Relaxed surfaces of In5TeBi2 (I4/mcm)

Miller indices refer to the conventional cell with roughly a = 8.5 Å, c = 12.7 Å. A slab's termination, or an adsorbate's site, needn't be the most stable one. Unless it was free, the lattice is the bulk crystal's, which may come from another functional.

A (110) slab (8 Bi, 20 In and 4 Te atoms), relaxed in r2SCAN+rVV10 with the first 13 atoms held:
32
Lattice="8.7483 0 0 -0.5924 8.7283 0 0 0 24.6747" pbc="T T F"
In 6.349 0.523 11.472
Bi 0.763 0.816 11.472
Bi 3.315 3.548 11.472
In 6.477 3.841 11.472
In 0.092 6.37 11.472
In 3.393 6.722 11.472
In 3.581 0.741 13.203
In 0.497 3.623 13.203
Bi 6.117 6.546 13.341
In 0 0 14.458
Te 6.413 2.182 14.458
In 4.078 4.364 14.458
Te 1.743 6.546 14.458
In 7.972 4.813 7.187
In 4.262 8.28 7.187
Bi 2.039 2.182 7.3
In 0.065 0.07 8.528
Te 6.413 2.182 8.456
In 4.013 4.294 8.528
Te 1.743 6.546 8.456
Bi 6.117 6.546 9.234
In 3.458 0.856 9.727
In 0.62 3.508 9.727
Bi 2.039 2.182 15.62
In 7.332 5.411 16.005
In 4.902 7.682 16.005
In 4.882 1.796 17.163
In 7.945 2.568 17.163
In 1.461 4.992 17.163
In 2.024 8.1 17.163
Bi 4.63 4.955 17.483
Bi 7.603 8.137 17.483

A (101) slab (8 Bi, 20 In and 4 Te atoms), relaxed in r2SCAN+rVV10 with the first 11 atoms held:
32
Lattice="8.4469 0 0 -4.2235 7.6613 0 0 0 27.5941" pbc="T T F"
Te 0 2.667 11.413
In 5.447 1.086 11.835
Bi 2.901 6.062 12.072
In 2.999 2.898 13.032
In 0 5.333 13.175
In 1.224 0.107 13.317
Bi 5.545 4.604 14.277
In 7.223 1.919 14.514
Te 4.223 0.338 14.936
In 2.999 6.419 15.359
Bi 1.322 3.734 15.595
Bi 0.233 1.05 7.137
In -1.823 6.226 7.644
Te 3.344 4.34 8.046
In -1.379 3.193 8.582
Bi 4.817 0.636 8.697
In 2.02 1.926 9.308
In 3.362 7.056 9.263
In 0.822 5.189 9.615
In 5.004 4.09 10.628
Bi -1.527 6.902 10.761
In 4.215 3.008 16.734
In -1.3 5.507 16.654
In 1.307 0.604 16.795
Bi -1.253 2.342 17.731
In 1.179 7.45 17.812
Te 4.208 5.672 18.693
In 1.418 4.234 18.756
Bi 3.101 1.463 19.33
In -1.146 5.973 19.717
In 0.052 0.78 20.204
In 5.583 3.33 20.347

A (001) slab (8 Bi, 20 In and 4 Te atoms), relaxed in r2SCAN+rVV10 with the first 10 atoms held:
32
Lattice="8.4469 0 0 0 8.4469 0 0 0 27.2441" pbc="T T F"
In 2.999 1.224 12.536
In 7.223 2.999 12.536
In 1.224 5.447 12.536
In 5.447 7.223 12.536
Te 0 0 13.622
Te 4.223 4.223 13.622
In 5.447 1.224 14.708
In 1.224 2.999 14.708
In 7.223 5.447 14.708
In 2.999 7.223 14.708
Te 0 0 7.158
In 2.864 0.849 8.147
In 7.598 2.864 8.147
In 0.849 5.583 8.147
In 5.583 7.598 8.147
In 0 0 10.254
Bi 5.581 1.389 10.407
Bi 1.389 2.866 10.407
Bi 7.058 5.581 10.407
Bi 2.866 7.058 10.407
In 4.223 4.223 10.583
In 0 0 16.662
Bi 2.834 1.358 16.837
Bi 7.089 2.834 16.837
Bi 1.358 5.613 16.837
Bi 5.613 7.089 16.837
In 4.223 4.223 16.99
In 5.072 1.359 19.097
In 1.359 3.375 19.097
In 7.088 5.072 19.097
In 3.375 7.088 19.097
Te 4.223 4.223 20.086

A (213) slab (16 Bi, 40 In and 8 Te atoms), relaxed in r2SCAN+rVV10 with the first 30 atoms held:
64
Lattice="8.7483 0 0 4.078 18.4424 0 0 0 25.0605" pbc="T T F"
Te 2.335 5.287 10.763
In 8.251 0.362 11.047
Bi 6.709 6.372 11.028
In 5.168 12.651 11.074
In 3.986 8.23 11.299
In 11.147 14.384 11.272
Bi 5.433 2.062 11.384
In 8.748 17.41 11.47
In 9.433 8.147 11.641
Bi 7.986 14.315 11.556
In 2.271 1.993 11.668
In 8.251 3.726 11.866
Bi 6.709 10.005 11.913
In 5.168 16.015 11.893
Te 11.084 11.09 12.177
In 4.67 4.771 12.884
Te 11.084 16.893 13.59
In 9.838 5.815 13.901
In 8.251 11.969 13.874
Bi 6.709 17.979 13.855
In 8.656 1.394 14.126
In 7.069 7.548 14.099
Bi 5.433 13.669 14.211
In 4.67 10.574 14.297
Bi 3.908 7.479 14.383
In 5.355 1.311 14.468
In 11.02 13.599 14.495
Bi 2.631 3.169 14.739
In 9.838 9.179 14.72
In 8.251 15.333 14.693
In 12.777 18.34 7.32
Te 5.684 11.561 8.108
Bi 10.508 13.561 8.085
In 5.049 1.022 8.318
In 3.611 7.098 8.434
Bi 9.593 8.761 8.378
In 4.635 14.523 8.544
In 2.412 2.867 8.572
In 7.62 15.305 8.601
Bi 8.058 2.755 8.696
In 8.794 5.786 8.801
In 6.385 8.761 8.899
In 5.227 4.374 9.014
In 2.899 10.89 9.143
Bi 10.641 16.691 9.064
Te 6.408 18.064 9.285
In 8.432 11.682 9.762
Te 6.792 4.372 15.156
In 4.967 16.226 16.023
Te 7.029 9.783 16.417
In 10.504 17.156 16.64
Bi 2.741 11.221 16.718
In 2.905 0.711 16.849
In 9.241 3.854 16.818
In 4.031 5.178 16.863
In 5.693 12.461 17.075
Bi 9.897 6.747 17.17
In 8.672 13.395 17.16
Bi 8.515 0.962 17.377
In 5.608 2.402 17.376
In 4.203 8.492 17.405
In 6.855 6.786 17.458
Bi 11.58 14.377 17.606
Te 7.628 16.339 17.672

A (111) slab (16 Bi, 40 In and 8 Te atoms), relaxed in r2SCAN+rVV10 with the first 22 atoms held:
64
Lattice="11.9458 0 0 -5.9729 14.1106 0 0 0 25.2828" pbc="T T F"
In -2.986 14.026 11.044
Bi -1.117 4.527 11.289
Bi 7.09 4.527 11.289
In 0 11.582 11.289
In 5.973 11.582 11.289
In 2.986 9.139 11.533
In 8.959 1.882 11.964
In 1.255 6.439 12.182
In 4.717 6.439 12.182
Bi -2.986 11.11 12.3
Te 0 0.367 12.641
Te 5.973 0.367 12.641
Bi 2.986 3.736 12.982
In -1.255 8.406 13.101
In 7.228 8.406 13.101
In 2.986 12.963 13.319
In 8.959 5.706 13.75
In 0 3.263 13.994
In 5.973 3.263 13.994
Bi 1.117 10.318 13.994
Bi 4.856 10.318 13.994
In 2.986 0.82 14.238
Te 0.328 2.903 6.859
In 2.942 7.765 7.621
In 1.347 11.147 7.718
In 0.102 5.7 7.894
In 4.342 10.693 7.914
In 2.636 1.006 8.022
Bi -5.253 12.603 8.177
In 9.671 2.649 8.264
In 5.671 5.674 8.547
Bi -0.968 12.976 8.489
Bi 8.963 5.655 9.034
In -3.034 10.913 9.141
Te 0.668 8.842 9.508
In 7.056 0.957 9.711
Bi 2.707 5.294 9.703
Te 5.453 8.553 9.702
In 10.909 0.361 9.798
In 0.961 2.732 9.895
In 4.464 2.744 10.287
In -2.298 8.342 10.278
Bi 2.96 12.181 10.386
Bi 8.986 2.664 14.896
In 2.298 6.503 15.005
In -4.464 12.101 14.995
In -0.961 12.113 15.387
In 7.009 0.374 15.485
Te 6.493 6.292 15.581
Bi -2.707 9.551 15.58
In 4.889 13.888 15.572
Te -0.668 6.003 15.774
In 3.034 3.932 16.142
Bi 2.982 9.19 16.249
In 6.275 9.171 16.736
Bi 0.968 1.869 16.793
In 2.275 12.196 17.018
Bi 5.253 2.242 17.105
In -2.636 13.839 17.261
In 7.604 4.152 17.369
In -0.102 9.145 17.389
In -1.347 3.698 17.565
In -2.942 7.08 17.661
Te -0.328 11.942 18.423

A (301) slab (16 Bi, 40 In and 8 Te atoms), relaxed in r2SCAN+rVV10 with the first 24 atoms held:
64
Lattice="8.4469 0 0 -4.2235 19.6357 0 0 0 25.4049" pbc="T T F"
In 0 18.727 10.667
Bi 1.322 5.618 10.751
In -2.999 14.282 10.942
In -1.224 7.658 11.301
Te 4.223 2.213 11.355
In 2.999 16.403 11.409
In 1.224 9.779 11.768
In 4.223 5.334 12.042
Bi -2.901 18.443 11.958
Bi -1.322 11.861 12.126
In 7.223 0.889 12.316
Te 4.223 8.455 12.729
In 1.224 13.901 12.675
In 1.224 3.01 12.784
In -1.224 16.021 13.143
Bi 7.125 5.05 13.333
In 4.223 11.576 13.417
Bi 1.322 18.103 13.501
In 1.224 7.132 13.691
In 2.999 0.507 14.05
Te 4.223 14.698 14.104
In -1.224 9.252 14.158
In 5.447 2.628 14.517
Bi 1.322 11.292 14.708
Te 1.067 3.124 7.474
Bi -0.81 19.168 7.62
Te -0.319 9.657 7.837
In 0.085 6.526 7.925
In 1.368 16.993 7.87
Bi 4.878 12.359 8.038
In 2.528 10.163 8.248
In 5.456 1.81 8.466
In 3.565 15.096 8.476
In 3.387 4.007 8.872
In -2.701 17.197 8.979
In -0.434 12.552 9.098
Bi 5.647 5.967 9.191
Bi 3.02 19.111 9.357
In 1.505 1.051 9.624
In 3.407 7.888 9.838
In 5.885 10.044 9.871
In 7.62 3.423 9.951
Te -0.247 15.614 9.982
Bi 2.592 12.498 10.231
Bi 2.752 4.502 15.008
In 4.119 17.75 14.959
In -1.277 13.557 15.084
Te -0.246 1.242 15.533
In 6.123 6.821 15.612
In 3.469 9.205 15.576
In 1.17 15.67 15.781
Bi -1.352 17.584 16.102
Bi 5.621 11.12 16.276
In -0.257 4.267 16.352
In 1.344 19.509 16.504
In 3.12 13.155 16.616
In 2.493 6.89 16.91
In 3.159 1.917 16.966
In -3.183 15.328 17.124
Bi 4.664 4.856 17.427
In -0.014 10.413 17.478
Te -0.192 7.4 17.706
Bi 2.914 17.263 17.856
In -3.191 19.376 17.9

A (100) slab (12 Bi, 30 In and 6 Te atoms), relaxed in r2SCAN+rVV10 with the first 20 atoms held:
48
Lattice="8.4469 0 0 0 12.7841 0 0 0 27.1304" pbc="T T F"
In 4.223 0 11.453
Te 4.223 3.196 11.453
In 4.223 6.392 11.453
Te 4.223 9.588 11.453
In 7.223 2.11 12.677
In 1.224 4.282 12.677
In 1.224 8.502 12.677
In 7.223 10.674 12.677
Bi 1.322 0 12.775
Bi 7.125 6.392 12.775
Bi 5.545 0 14.355
Bi 2.901 6.392 14.355
In 2.999 2.11 14.453
In 5.447 4.282 14.453
In 5.447 8.502 14.453
In 2.999 10.674 14.453
In 0 0 15.677
Te 0 3.196 15.677
In 0 6.392 15.677
Te 0 9.588 15.677
In 0.475 0.384 7.243
Te 1.091 3.385 7.232
In 3.451 4.454 8.471
Bi 3.308 12.777 8.53
In 3.152 8.592 8.626
Bi 5.579 6.543 8.736
In 5.496 2.254 8.778
In 5.561 10.514 8.788
In 7.68 4.258 9.504
Bi 7.247 0.039 10.012
Bi 1.421 6.375 10.043
In 1.439 10.815 10.115
In 1.406 2.005 10.2
In 7.619 8.508 10.248
In 5.629 2.005 16.93
In 3.395 8.508 16.883
In 5.662 10.815 17.015
Bi 3.023 0.039 17.118
Bi 5.645 6.375 17.088
In 3.457 4.258 17.627
In 1.338 10.514 18.343
In 1.272 2.254 18.353
Bi 1.356 6.543 18.395
In 7.375 8.592 18.504
Bi 7.531 12.777 18.6
In 7.674 4.454 18.659
In 4.698 0.384 19.888
Te 5.314 3.385 19.898

A (211) slab (24 Bi, 60 In and 12 Te atoms), relaxed in r2SCAN+rVV10 with the first 38 atoms held:
96
Lattice="14.8066 0 0 4.1188 17.005 0 0 0 25.4742" pbc="T T F"
In 1.69 4.491 10.853
In 9.638 6.057 10.926
In 3.75 12.993 10.853
In 11.697 14.56 10.926
In 2.779 7.624 10.999
In 4.838 16.126 10.999
In 13.465 5.642 11.287
In 15.524 14.145 11.287
In 7.633 2.859 11.76
Te 11.017 3.32 11.831
In 9.692 11.361 11.76
Te 13.077 11.823 11.831
In 3.512 0.877 12.049
In 5.572 9.379 12.049
Bi 4.515 3.887 12.17
Bi 6.575 12.389 12.17
Bi 15.257 1.989 12.627
Bi 17.317 10.491 12.627
In 12.397 0.584 12.737
In 14.457 9.086 12.737
Bi 11.597 7.681 12.848
Bi 13.656 16.183 12.848
Bi 7.532 5.783 13.304
Bi 9.591 14.285 13.304
In 6.475 0.29 13.426
In 8.535 8.793 13.426
Te 15.836 6.349 13.643
Te 17.896 14.852 13.643
In 4.414 6.811 13.714
In 6.474 15.314 13.714
In 13.389 4.028 14.187
In 15.449 12.53 14.187
In 9.269 2.046 14.475
In 2.409 3.612 14.548
In 11.328 10.548 14.475
In 4.469 12.115 14.548
In 10.357 5.179 14.622
In 12.416 13.681 14.622
In 2.066 8.489 7.244
In 8.325 6.819 7.678
In 10.149 15.328 7.694
Te 3.212 5.659 7.813
In 5.453 7.518 7.87
Te 5.066 14.152 7.946
In 7.245 16.034 7.951
Bi 13.158 14.403 8.222
In 14.515 5.502 8.319
Bi 11.249 5.896 8.277
In 16.445 14.083 8.287
In 10.731 2.784 8.932
Bi 7.673 4.079 8.894
In 12.809 11.3 8.91
In 6.697 11.947 8.936
Bi 9.666 12.538 8.878
In 4.737 3.286 9.012
Bi 2.241 1.612 9.109
Bi 4.335 10.042 9.102
In 14.063 2.642 9.568
In 16.128 11.195 9.64
Bi 14.827 8.313 9.713
Bi 16.921 16.821 9.747
In 9.554 0.022 9.774
In 11.573 8.589 9.772
Te 6.395 0.292 9.934
Te 8.442 8.758 9.973
In 6.039 6.393 10.634
In 8.158 14.908 10.635
In 5.949 3.264 14.839
In 8.067 11.779 14.84
Te 3.593 0.875 15.54
Te 5.664 9.414 15.502
In 0.434 1.145 15.7
Bi 11.993 1.351 15.727
In 2.533 9.584 15.702
In 12.785 6.977 15.835
Bi 14.086 9.859 15.761
In 14.851 15.531 15.906
Bi 9.771 8.131 16.373
Bi 11.866 16.56 16.365
In 7.41 6.225 16.538
In 9.369 14.886 16.462
In 18.182 15.389 16.543
Bi 4.44 5.634 16.596
In 16.104 6.873 16.564
Bi 6.434 14.093 16.58
In 12.468 4.09 17.187
Bi 17.664 12.276 17.197
In 14.398 12.67 17.155
Bi 0.949 3.769 17.253
In 6.861 2.138 17.523
Te 9.041 4.02 17.529
In 8.653 10.654 17.604
Te 10.895 12.514 17.661
In 3.957 2.845 17.781
In 5.782 11.353 17.796
In 12.041 9.683 18.231

A (103) slab (24 Bi, 60 In and 12 Te atoms), relaxed in r2SCAN+rVV10 with the first 38 atoms held:
96
Lattice="14.8066 0 0 4.8188 16.192 0 0 0 25.8997" pbc="T T F"
In 15.526 2.915 10.998
In 6.475 5.609 11.035
In 17.935 11.011 10.998
In 8.885 13.705 11.035
Bi 9.684 0.145 11.06
Bi 12.094 8.241 11.06
Te 3.789 7.685 11.416
Te 6.199 15.781 11.416
In 3.751 2.013 11.834
Bi 9.537 4.595 11.772
In 15.211 7.416 11.798
In 6.161 10.109 11.834
Bi 11.947 12.691 11.772
In 17.621 15.512 11.798
In 7.578 2.151 12.367
In 9.988 10.247 12.367
In 11.405 2.289 12.9
In 2.355 4.983 12.937
In 13.815 10.385 12.9
In 4.764 13.079 12.937
Bi 8.029 7.803 12.963
Bi 10.438 15.899 12.963
Te 13.777 4.713 13.318
Te 16.186 12.809 13.318
In 14.438 1.387 13.737
Bi 5.473 4.157 13.674
In 11.091 6.79 13.7
In 16.847 9.483 13.737
Bi 7.882 12.253 13.674
In 13.5 14.886 13.7
In 5.169 7.275 14.27
In 7.578 15.371 14.27
In 8.297 5.067 14.803
In 14.054 7.76 14.839
In 10.707 13.163 14.803
In 16.463 15.856 14.839
Bi 2.456 2.296 14.865
Bi 4.865 10.392 14.865
Bi 4.989 7.008 7.066
In 15.701 11.949 7.233
In 13.268 4 7.353
Te 10.731 5.762 7.56
In 9.81 13.469 7.55
Te 12.928 13.462 7.64
In 12.699 8.174 7.791
In 10.631 0.247 8.07
In 7.302 5.079 8.112
Bi 4.384 11.324 8.127
Te 9.358 10.455 8.189
Bi 1.686 3.714 8.27
In 0.185 0.106 8.582
In 2.795 8.524 8.629
Bi 15.12 6.348 8.917
In 8.312 16.153 8.875
In 9.61 3.107 8.988
Bi 17.647 13.932 8.971
In 4.122 5.042 9.151
In 6.453 8.469 9.237
In 12.131 11.004 9.182
Te 5.642 2.351 9.44
In 7.033 11.808 9.519
In 9.368 7.541 9.695
Bi 12.741 2.046 9.894
Bi 15.219 10.125 9.87
In 11.65 15.375 9.87
In 12.347 5.218 10.338
In 14.836 13.253 10.355
Te 11.373 9.719 15.012
Te 8.782 1.634 15.261
In 11.176 3.97 15.359
In 13.917 12.33 15.53
Bi 2.302 6.667 15.647
Bi 4.576 14.815 15.607
In 7.756 9.186 15.743
In 5.445 1.264 15.812
In 15.097 4.275 15.975
In 17.442 12.375 16.054
In 6.866 12.808 16.621
In 4.659 4.372 16.722
Bi 15.477 9.906 16.687
In 10.341 6.92 16.838
In 12.485 15.051 16.757
Bi 13.106 1.986 16.903
In 9.686 11.227 17.092
Te 6.67 6.81 17.28
Te 8.932 15.034 17.297
In 1.723 0.593 17.377
In 4.284 8.602 17.415
Bi 13.504 6.397 17.632
Bi 15.369 14.096 17.643
In 8.137 3.52 17.684
In 10.29 0.943 17.881
In 12.544 9.507 17.859
Bi 11.412 4.151 18.405
In 16.447 7.65 18.631
In 18.746 15.672 18.607

A (310) slab (20 Bi, 50 In and 10 Te atoms), relaxed in r2SCAN+rVV10 with the first 22 atoms held:
80
Lattice="12.7841 0 0 -6.392 13.3558 0 0 0 26.2675" pbc="T T F"
Bi 0 10.348 10.962
In -4.282 10.472 11.024
In 4.282 10.472 11.024
In 2.11 0.213 12.572
In 10.674 0.213 12.572
Bi 6.392 0.337 12.634
Bi 6.392 4.843 12.797
In -2.11 4.781 12.921
In 2.11 4.781 12.921
Te -3.196 8.013 13.134
In 0 8.013 13.134
Te 3.196 8.013 13.134
In 6.392 8.013 13.134
In -2.11 11.246 13.346
In 2.11 11.246 13.346
Bi 6.392 11.184 13.47
Bi 0 2.335 13.633
In 4.282 2.458 13.695
In 8.502 2.458 13.695
In 4.282 5.555 15.243
In 8.502 5.555 15.243
Bi 0 5.679 15.305
Bi 0 2.559 6.858
Te -3.825 10.974 7.169
Te 3.825 10.974 7.169
In 4.139 2.475 7.459
In 8.645 2.475 7.459
Bi 0 7.058 7.735
In -2.082 4.773 7.774
In 2.082 4.773 7.774
In 0 10.363 7.844
Bi 6.392 0.251 7.901
In 1.997 0.374 7.863
In 10.787 0.374 7.863
In 4.275 7.114 7.907
In 8.509 7.114 7.907
Bi 6.392 4.608 8.175
In 6.392 10.58 8.256
In 0 2.76 9.914
Bi 6.392 8.187 9.971
In -2.247 8.102 10.095
In 2.247 8.102 10.095
In -2.055 12.788 10.156
In 2.055 12.788 10.156
Bi 6.392 13.02 10.187
In 6.392 2.357 10.31
Te 3.164 2.571 10.391
Te 9.62 2.571 10.391
In 4.304 5.434 10.579
In 8.48 5.434 10.579
Bi 0 5.779 10.58
Bi 0 10.248 15.687
In -4.304 10.593 15.689
In 4.304 10.593 15.689
Te 3.228 0.1 15.876
Te 9.556 0.1 15.876
In 0 0.314 15.957
Bi 6.392 3.007 16.08
In 2.055 3.239 16.112
In 10.729 3.239 16.112
In -2.247 7.925 16.173
In 2.247 7.925 16.173
Bi 6.392 7.84 16.297
In 0 13.267 16.353
In 6.392 5.447 18.011
Bi 6.392 11.419 18.093
In 4.395 2.297 18.404
In 8.389 2.297 18.404
Bi 0 2.421 18.367
In 0 5.664 18.423
In 4.275 8.913 18.36
In 8.509 8.913 18.36
Bi 0 8.969 18.532
In -2.082 11.254 18.493
In 2.082 11.254 18.493
In 2.253 0.196 18.809
In 10.531 0.196 18.809
Te 3.825 5.053 19.099
Te 8.959 5.053 19.099
Bi 6.392 0.112 19.41
